Relaxed surfaces of SnPd3Au6 (Cmmm)

Miller indices refer to the conventional cell with roughly a = 4.1 Å, b = 20.4 Å, c = 4.0 Å. A slab's termination, or an adsorbate's site, needn't be the most stable one. Unless it was free, the lattice is the bulk crystal's, which may come from another functional.

A (010) slab (12 Au, 6 Pd and 2 Sn atoms), relaxed in r2SCAN+rVV10:
20
Lattice="3.9415 0 0 0 4.1462 0 0 0 32.6146" pbc="T T F"
Au 0 0 7.158
Au 1.971 2.073 7.205
Au 0 2.073 9.179
Pd 1.971 0 9.258
Sn 0 0 11.203
Pd 1.971 2.073 11.208
Pd 1.971 0 13.171
Au 0 2.073 13.243
Au 0 0 15.268
Au 1.971 2.073 15.251
Au 0 2.073 17.347
Au 1.971 0 17.363
Au 0 0 19.372
Pd 1.971 2.073 19.444
Pd 1.971 0 21.407
Sn 0 2.073 21.412
Au 0 0 23.435
Pd 1.971 2.073 23.356
Au 1.971 0 25.409
Au 0 2.073 25.456

A (151) slab (30 Au, 15 Pd and 5 Sn atoms), relaxed in r2SCAN+rVV10:
50
Lattice="5.7207 0 0 -1.7919 12.4584 0 0 0 23.7316" pbc="T T F"
Au -0.029 3.341 7.133
Au 2.846 3.331 7.139
Au 4.225 5.852 7.14
Au 2.73 8.278 7.134
Au 1.411 0.855 7.156
Au 1.368 5.839 7.181
Sn 1.168 10.831 7.151
Pd 4.28 0.82 7.25
Pd -0.131 8.38 7.286
Pd 4.019 10.778 7.261
Au 0.114 1.693 9.514
Au 2.958 1.711 9.527
Au 4.347 4.234 9.536
Au -0.007 6.683 9.531
Pd 1.362 9.186 9.537
Sn 4.219 9.195 9.501
Pd -0.159 11.619 9.489
Au 2.679 11.676 9.54
Au 1.485 4.224 9.552
Pd 2.86 6.771 9.579
Pd 2.866 9.968 11.81
Au 3.148 0.047 11.852
Au 0.287 0.052 11.854
Au 1.649 2.586 11.879
Au 4.51 2.581 11.877
Pd 0.139 5.124 11.922
Au 3.01 5.053 11.87
Sn 1.503 7.546 11.866
Pd 4.363 7.546 11.866
Au -0.005 10.038 11.861
Au 1.839 0.922 14.205
Au 4.682 0.94 14.218
Au 0.326 3.415 14.191
Pd 3.164 3.472 14.242
Pd 1.643 5.906 14.194
Sn 4.507 5.896 14.231
Pd 0.145 8.32 14.153
Au 3.012 8.408 14.201
Au -1.342 10.857 14.195
Au 1.52 10.867 14.18
Pd 3.136 6.712 16.445
Pd 0.517 1.813 16.481
Pd 4.707 4.313 16.471
Au 3.386 1.778 16.575
Sn 1.837 4.261 16.581
Au 0.275 6.813 16.598
Au -1.22 9.239 16.591
Au 1.638 9.252 16.55
Au 3.034 11.75 16.599
Au 0.159 11.761 16.593

A (131) slab (24 Au, 12 Pd and 4 Sn atoms), relaxed in r2SCAN+rVV10:
40
Lattice="5.7207 0 0 1.2131 11.0711 0 0 0 24.3164" pbc="T T F"
Au 0.27 1.391 7.22
Au 3.155 1.373 7.232
Au 2.918 10.095 7.685
Pd 5.8 10.095 7.818
Sn 4.467 7.775 8.197
Pd 1.59 7.76 8.318
Au 5.971 5.385 8.647
Pd 3.132 5.5 8.828
Au 1.75 3.04 9.027
Au 4.605 3.004 9.062
Au 0.45 0.427 9.828
Au 3.287 0.45 9.848
Pd 3.155 9.01 10.353
Au 5.985 9.075 10.41
Sn 1.781 6.686 10.858
Pd 4.66 6.642 10.964
Au 3.305 4.167 11.282
Pd 6.163 4.261 11.28
Au 1.924 1.818 11.837
Au 4.795 1.809 11.856
Au 1.794 10.382 12.46
Au 4.665 10.374 12.479
Pd 6.146 7.93 13.036
Au 3.284 8.024 13.035
Pd 1.929 5.549 13.352
Sn 4.808 5.505 13.458
Au 0.604 3.117 13.906
Pd 3.434 3.182 13.964
Au 2.089 0.67 14.468
Au 4.925 0.693 14.489
Au 1.984 9.187 15.254
Au 4.839 9.151 15.289
Pd 3.457 6.691 15.488
Au 6.338 6.806 15.67
Pd 4.999 4.431 15.999
Sn 2.122 4.416 16.119
Pd 0.789 2.096 16.498
Au 3.671 2.096 16.631
Au 3.434 10.818 17.085
Au 6.319 10.8 17.096

A (110) slab (18 Au, 9 Pd and 3 Sn atoms), relaxed in r2SCAN+rVV10 with the first 12 atoms held:
30
Lattice="3.9415 0 0 0 10.4166 0 0 0 26.0524" pbc="T T F"
Au 1.971 7.687 10.786
Au 0 5.632 11.203
Pd 1.971 3.575 11.621
Sn 0 1.65 12.012
Pd 1.971 10.142 12.403
Au 0 8.085 12.821
Au 1.971 6.03 13.238
Au 0 4.06 13.638
Pd 1.971 2.063 14.044
Au 0 0.066 14.449
Au 1.971 8.512 14.849
Au 0 6.457 15.266
Au 0 4.714 7.274
Pd 1.971 2.706 7.69
Sn 0 0.839 7.965
Pd 1.971 9.4 8.377
Au 0 7.349 8.605
Au 1.971 5.342 9.133
Au 0 3.256 9.632
Pd 1.971 1.237 10.047
Au 0 9.632 10.375
Pd 1.971 4.456 15.657
Sn 0 2.494 16.094
Pd 1.971 0.494 16.405
Au 0 8.718 16.918
Au 1.971 6.762 17.446
Au 0 4.859 17.717
Pd 1.971 2.838 17.928
Au 0 0.866 18.45
Au 1.971 9.357 18.706
